Relaxed structures: P63/mmc InSe(0001) on F-43m InP(111)B

4 cells of InSe(0001) on 4 of InP(111)B, with [1-210] along [10-1]; the film is strained by +3.4% and +3.4% in the plane and −2.2% along its normal. The learned potential PET-MAD placed the film on the substrate, for up to three pairs of terminations. DFT then relaxed up to 6 Å on each side of the interface, with the rest of the substrate held and the rest of the film rigid, and the same atoms of each slab alone.

The interface (52 In, 28 P and 24 Se atoms), relaxed in r2SCAN+rVV10:
104
Lattice="8.3241 0 0 -4.162 7.2089 0 0 0 61.44" pbc="T T F"
P -2.079 6.01 6.938
In -2.077 3.839 8.507
In -3.952 7.098 8.513
In -0.203 7.091 8.514
P 6.247 1.202 9.096
In 2.088 3.614 9.397
P 2.087 1.191 9.687
P -0.014 4.817 9.687
P 4.189 4.822 9.688
In 6.242 1.203 11.876
In 2.081 1.203 12.213
In 0.002 4.806 12.212
In 4.161 4.806 12.213
P 0 2.403 12.973
P 4.162 2.403 12.973
P -2.081 6.007 12.973
P 2.081 6.007 12.973
In 0 2.403 15.521
In 4.162 2.403 15.521
In -2.081 6.007 15.521
In 2.081 6.007 15.521
P 0 0 16.371
P 4.162 0 16.371
P -2.081 3.604 16.371
P 2.081 3.604 16.371
In 0 0 18.92
In 4.162 0 18.92
In -2.081 3.604 18.92
In 2.081 3.604 18.92
P 2.081 1.202 19.769
P 6.243 1.202 19.769
P 0 4.806 19.769
P 4.162 4.806 19.769
In 2.081 1.202 22.318
In 6.243 1.202 22.318
In 0 4.806 22.318
In 4.162 4.806 22.318
P 0 2.403 23.168
P 4.162 2.403 23.168
P -2.081 6.007 23.168
P 2.081 6.007 23.168
In -0.001 2.382 25.714
In 4.16 2.406 25.727
In -2.097 6.019 25.713
In 2.1 6.021 25.713
P 0.004 0 26.532
P -2.047 3.623 26.57
P 2.046 3.626 26.571
P 0.003 7.173 26.57
In 4.164 0.463 29.078
In 2.484 3.373 29.075
In 5.843 3.372 29.076
In -4.155 7.207 29.08
P 2.021 1.167 30.157
P 6.315 1.162 30.154
P 4.163 4.878 30.156
Se 0.022 2.43 32.821
Se 4.184 2.401 32.835
Se -2.025 5.986 32.817
Se 2.079 5.991 32.822
In 4.188 0.008 34.021
In -2.066 3.595 34.021
In 2.114 3.597 34.02
In -4.132 7.203 33.963
In -2.056 3.603 36.805
In 2.107 3.603 36.804
In -4.135 7.207 36.785
In 0.025 7.208 36.805
Se 0.024 2.402 37.985
Se 4.186 2.402 37.985
Se -2.057 6.007 37.985
Se 2.105 6.007 37.985
Se 0.027 0 41.073
Se 4.189 0 41.073
Se -2.054 3.605 41.073
Se 2.108 3.605 41.073
In 0.027 2.403 42.265
In 4.189 2.403 42.265
In -2.054 6.008 42.265
In 2.108 6.008 42.265
In 0.027 2.403 45.062
In 4.189 2.403 45.062
In -2.054 6.008 45.062
In 2.108 6.008 45.062
Se 0.027 0 46.255
Se 4.189 0 46.255
Se -2.054 3.604 46.255
Se 2.108 3.604 46.255
Se 0.024 2.402 49.342
Se 4.186 2.402 49.342
Se -2.057 6.007 49.342
Se 2.105 6.007 49.342
In -2.057 3.603 50.534
In 2.105 3.603 50.534
In -4.138 7.208 50.534
In 0.024 7.208 50.534
In 0.02 0.007 53.331
In 4.182 0.007 53.331
In -2.061 3.612 53.331
In 2.101 3.612 53.331
Se 0.02 2.41 54.527
Se 4.182 2.41 54.527
Se -2.061 6.015 54.527
Se 2.101 6.015 54.527

The strained slab of P63/mmc InSe(0001) alone (24 In and 24 Se atoms), relaxed in r2SCAN+rVV10:
48
Lattice="8.3241 0 0 -4.162 7.2089 0 0 0 35.84" pbc="T T F"
Se 0.045 2.395 7.059
Se 4.207 2.395 7.059
Se -2.036 6 7.059
Se 2.126 6 7.059
In -2.036 3.597 8.252
In 2.126 3.597 8.252
In -4.117 7.201 8.252
In 0.045 7.201 8.252
In -2.046 3.603 11.053
In 2.116 3.603 11.053
In -4.127 7.207 11.053
In 0.035 7.207 11.053
Se 0.035 2.401 12.24
Se 4.197 2.401 12.24
Se -2.046 6.005 12.24
Se 2.116 6.005 12.24
Se -2.044 3.603 15.327
Se 2.118 3.603 15.327
Se -4.125 7.208 15.327
Se 0.037 7.208 15.327
In 0.037 2.402 16.52
In 4.199 2.402 16.52
In -2.044 6.006 16.52
In 2.118 6.006 16.52
In 0.037 2.402 19.317
In 4.199 2.402 19.317
In -2.044 6.006 19.317
In 2.118 6.006 19.317
Se -2.044 3.603 20.509
Se 2.118 3.603 20.509
Se -4.125 7.207 20.509
Se 0.037 7.207 20.509
Se 0.035 2.401 23.596
Se 4.197 2.401 23.596
Se -2.046 6.005 23.596
Se 2.115 6.005 23.596
In -2.046 3.602 24.789
In 2.116 3.602 24.789
In -4.127 7.207 24.789
In 0.035 7.207 24.789
In 0.03 0.006 27.586
In 4.192 0.006 27.586
In -2.051 3.61 27.586
In 2.111 3.61 27.586
Se 0.03 2.409 28.781
Se 4.192 2.409 28.781
Se -2.051 6.013 28.781
Se 2.111 6.013 28.781
